Relaxed structures: Pnma BiCuS2(001) on R-3m CuAlO2(01-12)

3 cells of BiCuS2(001) on 4 of CuAlO2(01-12), with [100] along [01-1-1]; the film is strained by −2.9% and −4.8% in the plane and +4.0% along its normal. The learned potential PET-MAD placed the film on the substrate, for up to three pairs of terminations. DFT then relaxed up to 6 Å on each side of the interface, with the rest of the substrate held and the rest of the film rigid, and the same atoms of each slab alone.

The interface (32 Al, 24 Bi, 56 Cu, 64 O and 48 S atoms), relaxed in r2SCAN+rVV10:
224
Lattice="0 5.8806 0 -11.3372 0 0 0 0 60.48" pbc="T T F"
O -9.921 2.818 6.536
O -7.087 2.818 6.536
O -4.253 2.818 6.536
O -1.418 2.818 6.536
Cu -9.92 1.032 7.024
Cu -7.086 1.032 7.024
Cu -4.251 1.032 7.024
Cu -1.417 1.032 7.024
Al -8.504 3.791 7.101
Al -5.669 3.791 7.101
Al -2.835 3.791 7.101
Al -0.001 3.791 7.101
O -9.921 5.087 7.446
O -7.087 5.087 7.446
O -4.252 5.087 7.446
O -1.418 5.087 7.446
O -8.504 3.541 8.934
O -5.67 3.541 8.934
O -2.835 3.541 8.934
O -0.001 3.541 8.934
Cu -11.336 1.752 9.406
Cu -8.502 1.752 9.406
Cu -5.668 1.752 9.406
Cu -2.833 1.752 9.406
Al -9.921 4.711 9.376
Al -7.087 4.711 9.376
Al -4.253 4.711 9.376
Al -1.418 4.711 9.376
O -8.503 5.853 9.883
O -5.669 5.853 9.883
O -2.835 5.853 9.883
O 0 5.853 9.883
O -9.92 4.255 11.232
O -7.086 4.255 11.232
O -4.252 4.255 11.232
O -1.417 4.255 11.232
Cu -9.92 2.466 11.741
Cu -7.086 2.466 11.741
Cu -4.252 2.466 11.741
Cu -1.417 2.466 11.741
Al -8.503 5.406 11.741
Al -5.669 5.406 11.741
Al -2.834 5.406 11.741
Al 0 5.406 11.741
O -9.92 0.677 12.259
O -7.086 0.677 12.259
O -4.252 0.677 12.259
O -1.417 0.677 12.259
O -8.503 4.937 13.581
O -5.669 4.937 13.581
O -2.834 4.937 13.581
O 0 4.937 13.581
Al -9.92 0.208 14.099
Al -7.086 0.208 14.099
Al -4.252 0.208 14.099
Al -1.417 0.208 14.099
Cu -8.503 3.148 14.099
Cu -5.669 3.148 14.099
Cu -2.834 3.148 14.099
Cu 0 3.148 14.099
O -8.503 1.36 14.617
O -5.669 1.36 14.617
O -2.834 1.36 14.617
O 0 1.36 14.617
O -9.92 5.62 15.938
O -7.086 5.62 15.938
O -4.252 5.62 15.938
O -1.417 5.62 15.938
Al -8.503 0.891 16.456
Al -5.669 0.891 16.456
Al -2.834 0.891 16.456
Al 0 0.891 16.456
Cu -9.92 3.832 16.456
Cu -7.086 3.832 16.456
Cu -4.252 3.832 16.456
Cu -1.417 3.832 16.456
O -9.92 2.043 16.975
O -7.086 2.043 16.975
O -4.252 2.043 16.975
O -1.417 2.043 16.975
O -8.503 0.422 18.296
O -5.669 0.422 18.296
O -2.834 0.422 18.296
O 0 0.422 18.296
Al -9.92 1.574 18.814
Al -7.086 1.574 18.814
Al -4.252 1.574 18.814
Al -1.417 1.574 18.814
Cu -8.503 4.515 18.814
Cu -5.669 4.515 18.814
Cu -2.834 4.515 18.814
Cu 0 4.515 18.814
O -8.499 2.732 19.322
O -5.665 2.725 19.339
O -2.838 2.726 19.338
O -0.004 2.732 19.322
O -9.92 1.146 20.657
O -7.091 1.117 20.665
O -4.251 1.091 20.672
O -1.412 1.119 20.665
Cu -9.919 5.253 21.146
Al -5.665 2.246 21.188
Al -2.838 2.247 21.187
Al -8.499 2.284 21.159
Al -0.004 2.285 21.158
Cu -7.077 5.217 21.168
Cu -4.252 5.186 21.188
Cu -1.425 5.22 21.166
O -9.92 3.473 21.623
O -7.078 3.429 21.661
O -4.252 3.389 21.692
O -1.425 3.432 21.658
O -11.306 1.88 23.02
O -8.537 1.877 23.022
O -5.702 1.789 23.071
O -2.798 1.792 23.07
Al -9.92 3.146 23.433
Cu -11.322 0.049 23.485
Cu -8.519 0.046 23.486
Al -4.251 3.003 23.543
Al -7.085 3.067 23.491
Al -1.417 3.073 23.486
Cu -5.676 5.849 23.554
Cu -2.825 5.853 23.553
O -8.494 4.127 24.065
O -5.661 4.055 24.056
O -2.842 4.058 24.057
O -0.008 4.129 24.064
S -4.232 1.53 25.803
S -7.943 1.474 25.866
S -0.513 1.471 25.872
Cu -8.037 5.09 25.981
Cu -0.429 5.087 25.985
Cu -4.229 5.17 26.005
S -9.9 4.47 27.183
S -6.133 4.484 27.157
S -2.33 4.483 27.16
Bi -9.896 1.973 27.62
Bi -6.09 1.988 27.649
Bi -2.371 1.986 27.65
Bi -8.007 5.196 29.533
Bi -4.231 5.21 29.547
Bi -0.454 5.195 29.532
S -8.012 2.691 29.996
S -4.231 2.719 30.049
S -0.45 2.689 29.994
Cu -9.9 2.055 31.154
Cu -6.121 2.055 31.154
Cu -2.342 2.055 31.154
S -9.899 5.691 31.309
S -6.12 5.691 31.309
S -2.341 5.691 31.309
S -9.9 2.751 33.32
S -6.121 2.751 33.32
S -2.342 2.751 33.32
Cu -9.899 4.997 33.473
Cu -6.12 4.997 33.473
Cu -2.341 4.997 33.473
S -8.01 5.625 34.618
S -4.231 5.625 34.618
S -0.452 5.625 34.618
Bi -8.011 2.24 35.093
Bi -4.232 2.24 35.093
Bi -0.453 2.24 35.093
Bi -9.9 4.875 37.02
Bi -6.121 4.875 37.02
Bi -2.342 4.875 37.02
S -9.899 1.49 37.494
S -6.12 1.49 37.494
S -2.341 1.49 37.494
Cu -8.009 2.12 38.637
Cu -4.23 2.12 38.637
Cu -0.451 2.12 38.637
S -8.01 4.365 38.794
S -4.231 4.365 38.794
S -0.452 4.365 38.794
S -8.011 1.424 40.803
S -4.232 1.424 40.803
S -0.453 1.424 40.803
Cu -8.009 5.059 40.959
Cu -4.23 5.059 40.959
Cu -0.451 5.059 40.959
S -9.9 4.43 42.101
S -6.12 4.43 42.101
S -2.341 4.43 42.101
Bi -9.902 1.935 42.576
Bi -6.123 1.935 42.576
Bi -2.344 1.935 42.576
Bi -8.01 5.181 44.502
Bi -4.231 5.181 44.502
Bi -0.452 5.181 44.502
S -8.011 2.686 44.978
S -4.232 2.686 44.978
S -0.453 2.686 44.978
Cu -9.9 2.055 46.122
Cu -6.121 2.055 46.122
Cu -2.342 2.055 46.122
S -9.899 5.691 46.276
S -6.12 5.691 46.276
S -2.341 5.691 46.276
S -9.9 2.751 48.287
S -6.121 2.751 48.287
S -2.342 2.751 48.287
Cu -9.899 4.997 48.44
Cu -6.12 4.997 48.44
Cu -2.341 4.997 48.44
S -8.01 5.602 49.621
S -4.231 5.602 49.621
S -0.452 5.602 49.621
Bi -8.013 2.239 50.029
Bi -4.234 2.239 50.029
Bi -0.455 2.239 50.029
Bi -9.898 4.954 52.171
Bi -6.119 4.954 52.171
Bi -2.34 4.954 52.171
S -9.899 1.606 52.53
S -6.12 1.606 52.53
S -2.341 1.606 52.53
Cu -8.011 2.526 53.233
Cu -4.232 2.526 53.233
Cu -0.453 2.526 53.233
S -8.008 4.597 53.968
S -4.228 4.597 53.968
S -0.449 4.597 53.968

The strained slab of Pnma BiCuS2(001) alone (24 Bi, 24 Cu and 48 S atoms), relaxed in r2SCAN+rVV10:
96
Lattice="0 5.8806 0 -11.3372 0 0 0 0 43.2" pbc="T T F"
S -8.009 1.593 7.446
S -4.23 1.593 7.447
S -0.451 1.593 7.446
Cu -8.01 5.381 8.153
Cu -4.231 5.381 8.153
Cu -0.452 5.381 8.153
S -9.9 4.484 8.857
S -6.12 4.484 8.857
S -2.341 4.484 8.857
Bi -9.898 1.952 9.231
Bi -6.119 1.952 9.232
Bi -2.34 1.952 9.232
Bi -8.01 5.136 11.376
Bi -4.231 5.136 11.376
Bi -0.452 5.136 11.376
S -8.011 2.627 11.762
S -4.232 2.627 11.762
S -0.453 2.627 11.762
Cu -9.9 2.011 12.96
Cu -6.121 2.011 12.96
Cu -2.342 2.011 12.96
S -9.9 5.647 13.114
S -6.121 5.647 13.114
S -2.342 5.647 13.114
S -9.9 2.707 15.126
S -6.121 2.707 15.126
S -2.342 2.707 15.126
Cu -9.9 4.953 15.279
Cu -6.121 4.953 15.279
Cu -2.342 4.953 15.279
S -8.011 5.581 16.423
S -4.231 5.581 16.423
S -0.453 5.581 16.423
Bi -8.011 2.196 16.898
Bi -4.232 2.196 16.898
Bi -0.453 2.196 16.898
Bi -9.9 4.831 18.826
Bi -6.121 4.831 18.826
Bi -2.342 4.831 18.826
S -9.9 1.446 19.3
S -6.12 1.446 19.3
S -2.341 1.446 19.3
Cu -8.01 2.076 20.443
Cu -4.231 2.076 20.443
Cu -0.452 2.076 20.443
S -8.01 4.322 20.599
S -4.231 4.322 20.599
S -0.452 4.322 20.599
S -8.012 1.38 22.609
S -4.233 1.38 22.609
S -0.454 1.38 22.609
Cu -8.01 5.015 22.764
Cu -4.231 5.015 22.764
Cu -0.452 5.015 22.764
S -9.9 4.386 23.907
S -6.121 4.386 23.907
S -2.342 4.386 23.907
Bi -9.902 1.891 24.381
Bi -6.123 1.891 24.381
Bi -2.344 1.891 24.381
Bi -8.01 5.137 26.308
Bi -4.231 5.137 26.308
Bi -0.452 5.137 26.308
S -8.011 2.642 26.784
S -4.232 2.642 26.784
S -0.453 2.642 26.784
Cu -9.9 2.011 27.927
Cu -6.121 2.011 27.927
Cu -2.342 2.011 27.927
S -9.9 5.647 28.081
S -6.121 5.647 28.081
S -2.342 5.647 28.081
S -9.9 2.707 30.093
S -6.121 2.707 30.093
S -2.342 2.707 30.093
Cu -9.9 4.953 30.246
Cu -6.121 4.953 30.246
Cu -2.342 4.953 30.246
S -8.011 5.558 31.427
S -4.231 5.558 31.427
S -0.452 5.558 31.427
Bi -8.014 2.195 31.834
Bi -4.234 2.195 31.834
Bi -0.455 2.195 31.834
Bi -9.899 4.91 33.977
Bi -6.12 4.91 33.977
Bi -2.341 4.91 33.977
S -9.9 1.562 34.336
S -6.121 1.562 34.336
S -2.342 1.562 34.336
Cu -8.011 2.482 35.039
Cu -4.232 2.482 35.039
Cu -0.453 2.482 35.039
S -8.008 4.553 35.773
S -4.229 4.553 35.773
S -0.45 4.553 35.773
